Relaxed structures from a DFT study of these cases:
- atomic B on the Si-terminated CoSi2(111) surface; 2.0 B atoms/nm²
- subsurface interstitial B under the Si-terminated CoSi2(111) surface; 2.0 B atoms/nm²
- inward diffusion of B at the Si-terminated CoSi2(111) surface; 2.0 B atoms/nm²
- outward diffusion of B at the Si-terminated CoSi2(111) surface; 2.0 B atoms/nm²
- the transition state for diffusion of B into the Si-terminated CoSi2(111) surface; 2.0 B atoms/nm²

They can include metastable forms, forms that only their symmetry keeps from distorting, and reference structures, such as a clean host or a free molecule. Many lattices were held, and may come from another functional. Learned potentials proposed many of the starting structures, and made any amorphous part.

A slab (1 B, 16 Co and 32 Si atoms), relaxed in rev-vdW-DF2 with the first 12 atoms held:
49
Lattice="7.5604 0 0 -3.7802 6.5475 0 0 0 24.3" pbc="T T F"
Si 0 2.183 5.5
Si 3.78 2.183 5.5
Si -1.89 5.456 5.5
Si 1.89 5.456 5.5
Co 1.89 1.091 6.272
Co 5.67 1.091 6.272
Co 0 4.365 6.272
Co 3.78 4.365 6.272
Si 0 0 7.043
Si 3.78 0 7.043
Si -1.89 3.274 7.043
Si 1.89 3.274 7.043
Si 1.885 1.088 8.566
Si 5.676 1.088 8.566
Si 0 4.365 8.553
Si 3.78 4.371 8.566
Co 0 0 9.393
Co -1.877 3.281 9.354
Co 1.877 3.281 9.354
Co 0 6.532 9.354
Si 3.781 2.183 10.089
Si 0 2.189 10.185
Si -1.884 5.453 10.185
Si 1.885 5.452 10.185
Si 0 0 11.7
Si -1.87 3.285 11.663
Si 1.87 3.285 11.663
Si 0 6.523 11.663
Co 3.78 2.182 12.34
Co 0 2.191 12.521
Co -1.883 5.452 12.521
Co 1.883 5.452 12.521
Si 1.882 1.086 13.248
Si 5.679 1.086 13.248
Si 3.78 4.375 13.248
Si 0 4.365 13.35
Si 3.781 2.182 14.476
Si 0 2.18 14.829
Si -1.892 5.457 14.829
Si 1.892 5.457 14.829
Co 1.975 1.139 15.636
Co 5.586 1.139 15.636
Co 3.78 4.267 15.636
Co 0 4.365 15.739
Si -3.78 6.547 16.215
Si -1.86 3.29 16.36
Si 1.86 3.29 16.361
Si 0 6.512 16.361
B 3.779 2.182 16.451

A slab (1 B, 16 Co and 32 Si atoms), relaxed in rev-vdW-DF2 with the first 12 atoms held:
49
Lattice="7.5604 0 0 -3.7802 6.5475 0 0 0 24.3" pbc="T T F"
Si 0 2.183 5.5
Si 3.78 2.183 5.5
Si -1.89 5.456 5.5
Si 1.89 5.456 5.5
Co 1.89 1.091 6.272
Co 5.67 1.091 6.272
Co 0 4.365 6.272
Co 3.78 4.365 6.272
Si 0 0 7.043
Si 3.78 0 7.043
Si -1.89 3.274 7.043
Si 1.89 3.274 7.043
Si 1.891 1.085 8.556
Si 5.672 1.092 8.569
Si -0.005 4.369 8.556
Si 3.783 4.366 8.562
Co 1.884 3.27 9.343
Co -1.888 3.291 9.375
Co -3.764 6.54 9.375
Co -0.01 6.542 9.373
Si -0.007 2.179 10.109
Si 3.782 2.189 10.129
Si 1.896 5.455 10.129
Si -1.89 5.457 10.218
Si 1.882 3.269 11.625
Si 3.8 0.011 11.662
Si 5.643 3.299 11.688
Si 3.789 6.511 11.688
Co -0.035 2.163 12.417
Co 3.767 2.207 12.439
Co 1.905 5.432 12.439
Co -1.858 5.475 12.617
Si 5.624 1.065 13.229
Si 1.864 1.153 13.157
Si 0.041 4.312 13.157
Si 3.698 4.318 13.271
B -0.906 6.024 14.312
Si -0.118 2.114 14.735
Si 3.674 2.102 14.77
Si 1.768 5.405 14.77
Si -2.412 5.155 15.068
Co 1.778 0.878 15.441
Co -0.241 4.374 15.441
Co 5.601 1.051 15.555
Co 3.425 4.16 15.735
Si 1.574 3.09 16.231
Si 5.524 3.136 16.339
Si -0.038 6.525 16.27
Si 3.588 6.49 16.339

A slab (1 B, 16 Co and 32 Si atoms), relaxed in rev-vdW-DF2 with the first 12 atoms held:
49
Lattice="7.5604 0 0 -3.7802 6.5475 0 0 0 24.3" pbc="T T F"
Si 0 2.183 5.5
Si 3.78 2.183 5.5
Si -1.89 5.456 5.5
Si 1.89 5.456 5.5
Co 1.89 1.091 6.272
Co 5.67 1.091 6.272
Co 0 4.365 6.272
Co 3.78 4.365 6.272
Si 0 0 7.043
Si 3.78 0 7.043
Si -1.89 3.274 7.043
Si 1.89 3.274 7.043
Si 1.89 1.091 8.565
Si 5.672 1.089 8.562
Si 0 4.365 8.558
Si 3.78 4.368 8.562
Co 0.001 0.001 9.372
Co -1.888 3.275 9.357
Co 1.886 3.279 9.364
Co 0.002 6.541 9.364
Si -0.002 2.187 10.143
Si 3.779 2.182 10.119
Si -1.888 5.452 10.143
Si 1.892 5.458 10.158
Si 0.008 0.005 11.679
Si -1.891 3.274 11.665
Si 1.885 3.287 11.675
Si 0.009 6.537 11.676
Co 3.775 2.18 12.411
Co -0.004 2.195 12.461
Co -1.882 5.447 12.461
Co 1.912 5.469 12.484
Si 1.872 1.081 13.203
Si 5.667 1.103 13.233
Si 0.023 4.379 13.237
Si 3.788 4.357 13.234
Si 3.715 2.145 14.651
Si -0.048 2.21 14.776
Si -1.891 5.402 14.776
Si 1.93 5.48 14.808
Co 1.849 1.068 15.509
Co 5.628 1.211 15.583
Co 3.862 4.268 15.583
Co -0.006 4.362 15.553
B -1.754 3.353 15.799
Si 3.761 0.006 16.217
Si 1.885 3.254 16.217
Si 3.754 6.533 16.193
Si 4.416 2.55 17.168

A slab (1 B, 16 Co and 32 Si atoms), relaxed in rev-vdW-DF2 with the first 12 atoms held:
49
Lattice="7.5604 0 0 -3.7802 6.5475 0 0 0 24.3" pbc="T T F"
Si 0 2.183 5.5
Si 3.78 2.183 5.5
Si -1.89 5.456 5.5
Si 1.89 5.456 5.5
Co 1.89 1.091 6.272
Co 5.67 1.091 6.272
Co 0 4.365 6.272
Co 3.78 4.365 6.272
Si 0 0 7.043
Si 3.78 0 7.043
Si -1.89 3.274 7.043
Si 1.89 3.274 7.043
Si 5.67 1.242 8.523
Si -0.016 4.381 8.539
Si 3.797 4.382 8.54
Si 1.889 0.988 8.566
Co 1.891 3.084 9.318
Co -1.89 3.406 9.382
Co 3.924 0.032 9.455
Co 7.414 0.033 9.457
Si 1.891 5.079 9.956
Si -0.04 2.27 10.182
Si 3.821 2.271 10.183
Si -1.89 5.562 10.154
B 5.667 0.321 10.561
Si 1.891 3.436 11.732
Si -1.889 3.485 11.71
Si 0.06 0.279 11.772
Si 3.724 0.279 11.771
Co 1.892 5.766 12.297
Co 0.022 2.437 12.508
Co 3.761 2.437 12.508
Co -1.888 5.692 12.461
Si 0.03 4.622 13.239
Si 3.753 4.622 13.239
Si 1.892 1.338 13.338
Si 5.672 1.368 13.287
Si 1.892 5.725 14.724
Si 0.007 2.445 14.82
Si 3.776 2.445 14.82
Si -1.888 5.711 14.794
Co 0.015 4.637 15.534
Co 3.769 4.637 15.534
Co 1.892 1.344 15.613
Co 5.672 1.344 15.566
Si -1.888 3.542 16.242
Si -0.001 0.251 16.267
Si 3.785 0.251 16.267
Si 1.892 3.538 16.254

A slab (1 B, 16 Co and 32 Si atoms), relaxed in rev-vdW-DF2 with the first 12 atoms held:
49
Lattice="7.5604 0 0 -3.7802 6.5475 0 0 0 24.3" pbc="T T F"
Si 0 2.183 5.5
Si 3.78 2.183 5.5
Si -1.89 5.456 5.5
Si 1.89 5.456 5.5
Co 1.89 1.091 6.272
Co 5.67 1.091 6.272
Co 0 4.365 6.272
Co 3.78 4.365 6.272
Si 0 0 7.043
Si 3.78 0 7.043
Si -1.89 3.274 7.043
Si 1.89 3.274 7.043
Si 5.683 1.099 8.546
Si 3.772 4.36 8.524
Si 1.901 1.067 8.57
Si -0.016 4.386 8.57
Co -1.896 3.288 9.344
Co -3.77 6.535 9.344
Co 1.866 3.26 9.373
Co 3.816 0.021 9.506
Si -0.039 2.16 10.14
Si 3.768 2.236 10.057
Si -1.975 5.407 10.107
Si 1.931 5.419 10.056
B 4.765 0.567 11.252
Si 1.754 3.194 11.681
Si 5.545 3.154 11.667
Si 3.614 6.498 11.666
Si -0.56 6.223 11.875
Co 3.66 1.932 12.363
Co 1.613 5.476 12.363
Co -0.102 2.123 12.473
Co -2.281 5.23 12.544
Si 3.454 4.176 13.248
Si 1.675 0.975 13.3
Si 5.592 1.045 13.305
Si -0.208 4.236 13.3
Si 3.573 2.028 14.761
Si -0.193 2.07 14.827
Si -2.156 5.302 14.837
Si 1.654 5.352 14.761
Co 3.505 4.205 15.538
Co 1.678 0.949 15.569
Co 5.466 0.972 15.567
Co -0.229 4.251 15.569
Si 1.649 3.134 16.27
Si 5.434 3.151 16.26
Si -0.211 6.425 16.257
Si 3.557 6.402 16.26

A slab (1 B, 16 Co and 32 Si atoms), relaxed in rev-vdW-DF2 with the first 12 atoms held:
49
Lattice="7.5604 0 0 -3.7802 6.5475 0 0 0 24.3" pbc="T T F"
Si 0 2.183 5.5
Si 3.78 2.183 5.5
Si -1.89 5.456 5.5
Si 1.89 5.456 5.5
Co 1.89 1.091 6.272
Co 5.67 1.091 6.272
Co 0 4.365 6.272
Co 3.78 4.365 6.272
Si 0 0 7.043
Si 3.78 0 7.043
Si -1.89 3.274 7.043
Si 1.89 3.274 7.043
Si 1.886 1.095 8.556
Si 5.673 1.093 8.562
Si 0.002 4.359 8.556
Si 3.782 4.366 8.569
Co -0.005 6.544 9.343
Co 0.002 0.018 9.374
Co -1.874 3.267 9.374
Co 1.88 3.268 9.374
Si 3.788 2.181 10.129
Si -1.896 5.453 10.109
Si 1.893 5.463 10.128
Si 0 2.183 10.219
Si -0.007 6.544 11.624
Si 7.535 0.026 11.686
Si 5.68 3.24 11.687
Si 1.911 3.286 11.662
Co 3.797 2.159 12.438
Co -1.922 5.438 12.417
Co 1.879 5.482 12.438
Co 0.034 2.202 12.619
Si 1.934 1.039 13.157
Si 3.737 4.339 13.229
Si -0.024 4.428 13.157
Si 5.591 1.045 13.267
B 0.993 2.752 14.314
Si -2.005 5.388 14.735
Si 3.662 2.131 14.77
Si 1.786 5.377 14.77
Si -0.52 1.88 15.056
Co 1.653 1.1 15.442
Co -0.109 4.151 15.44
Co 3.713 4.325 15.554
Co 5.32 0.889 15.739
Si -0.311 6.362 16.233
Si 5.482 3.214 16.338
Si 1.855 3.252 16.274
Si 3.637 6.412 16.338

A slab (1 B, 16 Co and 32 Si atoms), relaxed in rev-vdW-DF2 with the first 12 atoms held:
49
Lattice="7.5604 0 0 -3.7802 6.5475 0 0 0 24.3" pbc="T T F"
Si 0 2.183 5.5
Si 3.78 2.183 5.5
Si -1.89 5.456 5.5
Si 1.89 5.456 5.5
Co 1.89 1.091 6.272
Co 5.67 1.091 6.272
Co 0 4.365 6.272
Co 3.78 4.365 6.272
Si 0 0 7.043
Si 3.78 0 7.043
Si -1.89 3.274 7.043
Si 1.89 3.274 7.043
Si 1.895 1.089 8.565
Si 5.665 1.087 8.566
Si 0 4.371 8.566
Si 3.779 4.366 8.554
Co 3.78 0 9.393
Co 1.903 3.282 9.355
Co 5.657 3.281 9.354
Co 3.78 6.532 9.354
Si 0 2.182 10.089
Si 3.78 2.191 10.187
Si -1.897 5.453 10.184
Si 1.895 5.453 10.187
Si 3.777 0.002 11.701
Si 1.908 3.287 11.665
Si 5.648 3.286 11.664
Si 3.777 6.524 11.665
Co -0.003 2.183 12.34
Co 3.778 2.193 12.523
Co -1.901 5.453 12.521
Co 1.894 5.454 12.523
Si 1.896 1.087 13.251
Si 5.657 1.087 13.253
Si -0.003 4.378 13.251
Si 3.776 4.367 13.35
Si -0.005 2.182 14.477
Si 3.776 2.182 14.832
Si -1.896 5.455 14.829
Si 1.886 5.458 14.83
Co 1.802 1.138 15.636
Co 5.754 1.141 15.639
Co -0.005 4.27 15.636
Co 3.773 4.365 15.74
Si 3.776 0.001 16.218
B -0.001 2.187 16.449
Si 1.913 3.29 16.369
Si 5.637 3.294 16.365
Si 3.776 6.514 16.367

A slab (1 B, 16 Co and 32 Si atoms), relaxed in rev-vdW-DF2 with the first 12 atoms held:
49
Lattice="7.5604 0 0 -3.7802 6.5475 0 0 0 24.3" pbc="T T F"
Si 0 2.183 5.5
Si 3.78 2.183 5.5
Si -1.89 5.456 5.5
Si 1.89 5.456 5.5
Co 1.89 1.091 6.272
Co 5.67 1.091 6.272
Co 0 4.365 6.272
Co 3.78 4.365 6.272
Si 0 0 7.043
Si 3.78 0 7.043
Si -1.89 3.274 7.043
Si 1.89 3.274 7.043
Si 1.888 1.095 8.546
Si 5.679 1.097 8.555
Si -0.005 4.358 8.554
Si 3.776 4.37 8.57
Co 3.781 -0.001 9.339
Co 0.009 0.027 9.384
Co -1.879 3.268 9.383
Co 1.867 3.26 9.389
Si 3.777 2.188 10.111
Si -1.893 5.453 10.128
Si 1.897 5.454 10.121
Si -0.008 2.191 10.237
Si -0.002 6.511 11.605
Si 0.029 0.022 11.673
Si -1.889 3.306 11.682
Si 1.853 3.276 11.699
Co 3.767 2.164 12.42
Co 1.92 5.452 12.433
Co -1.857 5.466 12.47
Co -0.032 2.233 12.692
Si 5.562 1.045 13.021
Si 1.921 1.09 13.152
Si 3.814 4.341 13.192
Si 0.037 4.495 13.316
Si 2.055 5.495 14.723
Si -0.59 1.451 14.816
Si 3.708 2.156 14.791
Si -1.923 5.621 14.792
B 0.31 3.126 14.915
Co 1.538 1.361 15.383
Co 3.924 4.315 15.479
Co 0.115 4.9 15.715
Co 5.261 0.791 15.937
Si -1.664 3.252 16.112
Si 1.938 3.442 16.225
Si 3.175 0.341 16.499
Si 3.76 6.395 16.479

A slab (1 B, 16 Co and 32 Si atoms), relaxed in rev-vdW-DF2 with the first 12 atoms held:
49
Lattice="7.5604 0 0 -3.7802 6.5475 0 0 0 24.3" pbc="T T F"
Si 0 2.183 5.5
Si 3.78 2.183 5.5
Si -1.89 5.456 5.5
Si 1.89 5.456 5.5
Co 1.89 1.091 6.272
Co 5.67 1.091 6.272
Co 0 4.365 6.272
Co 3.78 4.365 6.272
Si 0 0 7.043
Si 3.78 0 7.043
Si -1.89 3.274 7.043
Si 1.89 3.274 7.043
Si 1.898 1.101 8.515
Si -0.035 4.367 8.549
Si 5.682 1.072 8.555
Si 3.804 4.373 8.561
Co 1.88 3.325 9.333
Co 0.067 0.002 9.393
Co 3.772 0.003 9.385
Co 5.64 3.214 9.548
Si 0.05 2.155 9.977
Si 3.608 2.123 10.096
Si -1.862 5.444 10.075
Si 1.922 5.533 10.119
Si 1.795 3.516 11.59
Si -3.616 6.515 11.711
Si -0.027 6.535 11.697
Si 4.955 3.09 11.751
Co -0.513 2.832 12.03
Co -1.808 5.057 12.352
Co 1.957 5.654 12.484
Co 3.263 2.042 12.744
B 2.16 0.296 13.073
Si 1.015 1.843 13.082
Si 5.596 1.256 13.257
Si 3.668 4.41 13.309
Si 0.144 4.539 13.366
Si -1.842 5.498 14.729
Si 1.941 5.665 14.829
Si 3.867 2.372 14.929
Co 1.931 1.223 15.046
Si -0.005 2.401 15.167
Co 5.702 1.294 15.605
Co 3.84 4.533 15.588
Co 0.05 4.556 15.653
Si 0.083 0.147 16.152
Si 3.767 0.185 16.151
Si 1.964 3.465 16.223
Si -1.879 3.485 16.345

A slab (1 B, 16 Co and 32 Si atoms), relaxed in rev-vdW-DF2 with the first 12 atoms held:
49
Lattice="7.5604 0 0 -3.7802 6.5475 0 0 0 24.3" pbc="T T F"
Si 0 2.183 5.5
Si 3.78 2.183 5.5
Si -1.89 5.456 5.5
Si 1.89 5.456 5.5
Co 1.89 1.091 6.272
Co 5.67 1.091 6.272
Co 0 4.365 6.272
Co 3.78 4.365 6.272
Si 0 0 7.043
Si 3.78 0 7.043
Si -1.89 3.274 7.043
Si 1.89 3.274 7.043
Si 1.89 1.092 8.556
Si 5.67 1.104 8.555
Si -0.011 4.359 8.555
Si 3.791 4.359 8.555
Co 1.89 3.286 9.358
Co 0.009 6.542 9.358
Co 3.77 6.542 9.359
Co -1.89 3.274 9.464
Si 1.889 5.457 10.131
Si 0.004 2.18 10.168
Si 3.776 2.18 10.167
Si -1.891 5.461 10.168
Si 1.89 3.32 11.641
Si 0.04 6.525 11.641
Si 3.739 6.525 11.641
Si -1.891 3.274 11.801
B 1.89 1.095 12.109
Co 1.889 5.456 12.501
Co 0.129 2.108 12.564
Co 3.651 2.108 12.564
Co -1.891 5.608 12.564
Si 5.67 1.094 13.34
Si -0.004 4.364 13.34
Si 3.782 4.364 13.34
Si 1.889 1.089 13.996
Si 1.889 5.456 14.852
Si -0.037 2.203 14.981
Si 3.815 2.203 14.981
Si -1.892 5.413 14.98
Co 5.669 1.084 15.655
Co 0.005 4.368 15.654
Co 3.772 4.369 15.655
Co 1.889 1.09 16.102
Si 5.668 3.273 16.419
Si 1.888 3.35 16.463
Si 0.066 6.509 16.462
Si 3.711 6.509 16.463

A slab (1 B, 16 Co and 32 Si atoms), relaxed in rev-vdW-DF2 with the first 12 atoms held:
49
Lattice="7.5604 0 0 -3.7802 6.5475 0 0 0 24.3" pbc="T T F"
Si 0 2.183 5.5
Si 3.78 2.183 5.5
Si -1.89 5.456 5.5
Si 1.89 5.456 5.5
Co 1.89 1.091 6.272
Co 5.67 1.091 6.272
Co 0 4.365 6.272
Co 3.78 4.365 6.272
Si 0 0 7.043
Si 3.78 0 7.043
Si -1.89 3.274 7.043
Si 1.89 3.274 7.043
Si 3.76 4.377 8.547
Si 1.907 1.082 8.558
Si 5.668 1.107 8.566
Si -0.015 4.359 8.566
Co 0.016 0.007 9.362
Co 1.892 3.256 9.362
Co 5.619 3.303 9.387
Co 0.017 6.538 9.373
Si -0.027 2.198 10.088
Si 1.922 5.438 10.118
Si 3.767 2.162 10.182
Si -1.879 5.478 10.182
Si 1.891 3.275 11.644
Si 0.138 6.468 11.639
Si 3.78 6.546 11.644
Si 5.538 3.35 11.699
Co -0.192 2.294 12.368
Co 1.998 5.394 12.451
Co 3.718 2.041 12.568
Co -1.799 5.581 12.567
Si 1.533 1.297 13.057
Si 5.712 1.022 13.292
Si 3.844 4.328 13.29
Si 0.081 4.364 13.292
B 3.1 0.392 13.676
Si 0.071 2.142 14.812
Si 2.023 5.38 14.792
Si 3.996 2.143 14.886
Si -1.748 5.29 14.886
Co 2.071 0.987 15.331
Co 5.838 1.015 15.621
Co 0.15 4.258 15.621
Co 3.917 4.287 15.605
Si 2.026 3.141 16.215
Si -3.597 6.497 16.215
Si 0.157 6.457 16.238
Si -1.738 3.186 16.377

A slab (1 B, 16 Co and 32 Si atoms), relaxed in rev-vdW-DF2 with the first 12 atoms held:
49
Lattice="7.5604 0 0 -3.7802 6.5475 0 0 0 24.3" pbc="T T F"
Si 0 2.183 5.5
Si 3.78 2.183 5.5
Si -1.89 5.456 5.5
Si 1.89 5.456 5.5
Co 1.89 1.091 6.272
Co 5.67 1.091 6.272
Co 0 4.365 6.272
Co 3.78 4.365 6.272
Si 0 0 7.043
Si 3.78 0 7.043
Si -1.89 3.274 7.043
Si 1.89 3.274 7.043
Si 1.858 1.109 8.555
Si 5.702 1.109 8.555
Si 0 4.328 8.555
Si 3.78 4.365 8.562
Co 3.781 0 9.231
Co 1.891 3.274 9.449
Co 5.67 3.273 9.449
Co 3.78 6.546 9.449
Si 3.78 2.21 10.211
Si -1.916 5.441 10.212
Si 1.915 5.441 10.211
Si 0 2.182 10.303
Si -0.001 6.545 11.313
Si 1.895 3.275 11.791
Si 5.665 3.274 11.791
Si 3.779 6.541 11.79
Co 3.779 2.042 12.644
Co -1.771 5.523 12.644
Co 1.769 5.523 12.644
Co -0.001 2.181 12.657
B 0 6.546 13.185
Si 3.779 4.363 13.363
Si 1.838 1.119 13.561
Si 5.721 1.119 13.561
Si -0.001 4.304 13.561
Si -0.001 2.18 15.048
Si 3.779 2.171 15.03
Si -1.883 5.459 15.03
Si 1.88 5.459 15.031
Co 3.779 4.363 15.672
Co 1.879 1.094 15.852
Co 5.678 1.094 15.852
Co -0.002 4.352 15.852
Si 1.909 3.283 16.5
Si 5.648 3.283 16.5
Si -0.002 6.545 16.541
Si 3.778 6.521 16.5
